Relaxed structures: P63/mmc Ti(10-10) on Fm-3m TiC(100)

2 cells of Ti(10-10) on 3 of TiC(100), with [1-210] along [011]; the film is strained by +4.4% and −1.1% in the plane and −1.9% along its normal. The learned potential PET-MAD placed the film on the substrate, for up to three pairs of terminations. DFT then relaxed up to 6 Å on each side of the interface, with the rest of the substrate held and the rest of the film rigid, and the same atoms of each slab alone.

The interface (C18Ti38), relaxed in r2SCAN+rVV10:
56
Lattice="3.0589 0 0 0 9.1767 0 0 0 38.4" pbc="T T F"
C 3.058 0 7.535
C 3.058 3.059 7.535
C 3.058 6.118 7.535
Ti 1.528 1.53 7.636
Ti 1.528 4.589 7.636
Ti 1.528 7.648 7.636
Ti 3.058 0.002 9.725
C 1.528 1.529 9.708
Ti 3.058 3.061 9.725
C 1.528 4.588 9.708
Ti 3.058 6.12 9.725
C 1.528 7.647 9.708
C 3.059 -0.001 11.861
Ti 1.528 1.532 11.869
C 3.059 3.058 11.861
Ti 1.528 4.591 11.869
C 3.059 6.117 11.861
Ti 1.528 7.65 11.869
C 1.529 1.53 14.025
Ti 3.058 3.091 13.993
C 1.529 4.589 14.045
C 1.529 7.648 14.045
Ti 3.058 9.146 13.993
Ti 3.058 6.118 14.052
Ti 1.529 1.53 16.024
C 3.058 0.037 16.208
C 3.058 3.022 16.208
Ti 1.529 4.595 16.207
Ti 1.529 7.641 16.207
C 3.058 6.118 16.258
Ti 3.058 0.009 18.263
Ti 3.058 3.05 18.264
C 1.529 4.502 18.391
Ti 3.058 6.118 18.393
C 1.528 7.733 18.391
C 1.528 1.528 19.248
Ti 1.528 4.02 20.434
Ti 1.528 8.217 20.433
Ti 3.057 1.529 20.823
Ti 3.056 6.118 21.463
Ti 0.001 3.8 22.893
Ti 3.058 8.433 22.893
Ti 1.527 1.529 23.515
Ti 1.529 6.117 23.721
Ti 1.532 3.824 25.387
Ti 1.532 8.412 25.387
Ti 0.004 1.529 26.13
Ti 0.004 6.117 26.13
Ti 3.047 3.827 27.88
Ti 3.047 8.415 27.88
Ti 1.522 1.533 28.585
Ti 1.522 6.122 28.585
Ti 1.511 3.824 30.228
Ti 1.511 8.412 30.228
Ti 3.041 1.531 30.943
Ti 3.041 6.12 30.943

The strained slab of P63/mmc Ti(10-10) alone (Ti20), relaxed in r2SCAN+rVV10:
20
Lattice="3.0589 0 0 0 9.1767 0 0 0 24" pbc="T T F"
Ti 1.524 3.805 6.734
Ti 1.525 8.393 6.733
Ti 3.051 1.512 7.46
Ti 3.048 6.101 7.461
Ti 0.002 3.808 9.159
Ti 0.003 8.396 9.159
Ti 1.528 1.514 9.857
Ti 1.526 6.103 9.857
Ti 1.537 3.806 11.626
Ti 1.537 8.395 11.626
Ti 0.009 1.512 12.369
Ti 0.009 6.1 12.369
Ti 3.052 3.81 14.118
Ti 3.052 8.398 14.118
Ti 1.527 1.516 14.823
Ti 1.527 6.105 14.823
Ti 1.515 3.806 16.467
Ti 1.515 8.395 16.467
Ti 3.046 1.514 17.182
Ti 3.046 6.103 17.182
